Computed properties of Sc5Bi3S (P63/mcm)

The starting structure is a guess, made by putting other elements into another crystal's structure, and relaxing or resizing it with learned potentials.

How was it computed?
We optimised the atoms and lattice with plane-wave r2SCAN in our DFT code, keeping the symmetry. For comparison we relaxed it with PBEsol (our DFT code), the machine-learned potential MACE-MPA-0 and rMS-RPBEl (VASP).

Computing times, on virtual CPUs of a shared AMD EPYC server
Method | k-points | One run
r2SCAN (our DFT code) | 4×4×5 | 79 s on 1 CPU
r2SCAN (VASP) | 4×4×5 | not given
PBEsol (our DFT code) | 4×4×5 | 44 s on 1 CPU
rMS-RPBEl (VASP) | 4×4×5 | not given
r2SCAN+D3(BJ)-ATM (our DFT code) | 4×4×5 | 39 s on 1 CPU
HSE06 (our DFT code) | 4×4×5 | 62 s on 8 CPUs
MACE-MPA-0 | n/a | under 1 s on 1 CPU
One run is the wall time to compute the 18-atom cell from scratch, at fixed geometry with those k-points, plus any analysis of its bands, orbitals and charges, which differs between methods.

The formation energy's elemental references include the S8 molecule. rMS-RPBEl is a regularised meta-GGA “made simple”, meant for molecules on metals. The density of states is a broadened average over interpolated bands, and can be 20% or more from the value at the Fermi level itself.

Where are the atoms?
data_Sc5Bi3S
_symmetry_space_group_name_H-M 'P63/mcm'
_symmetry_Int_Tables_number 193
_cell_length_a 8.629
_cell_length_b 8.629
_cell_length_c 6.28
_cell_angle_alpha 90
_cell_angle_beta 90
_cell_angle_gamma 120
loop_
_atom_site_label
_atom_site_fract_x
_atom_site_fract_y
_atom_site_fract_z
S1 0 0 0
Sc1 0.3333 0.6667 0
Sc2 0 0.2455 0.25
Bi1 0 0.6022 0.25

What does the calculation predict?
Formation energy (eV/atom): r2SCAN gives −1.074, PBEsol gives −1.035, MACE-MPA-0 gives −0.935, rMS-RPBEl gives −0.966
Bulk modulus (GPa): PBEsol gives 79, MACE-MPA-0 gives 76
Density of states within 0.4 eV of E_F (states/eV per atom): r2SCAN gives 0.75, PBEsol gives 0.77, rMS-RPBEl gives 0.76
Shear modulus (GPa): PBEsol gives 46, MACE-MPA-0 gives 37

LDA in the program GPAW has no result, as it didn't converge within the allowed steps.

What is known of its stability?
At 0 K, PBEsol finds no imaginary vibration at the zone centre.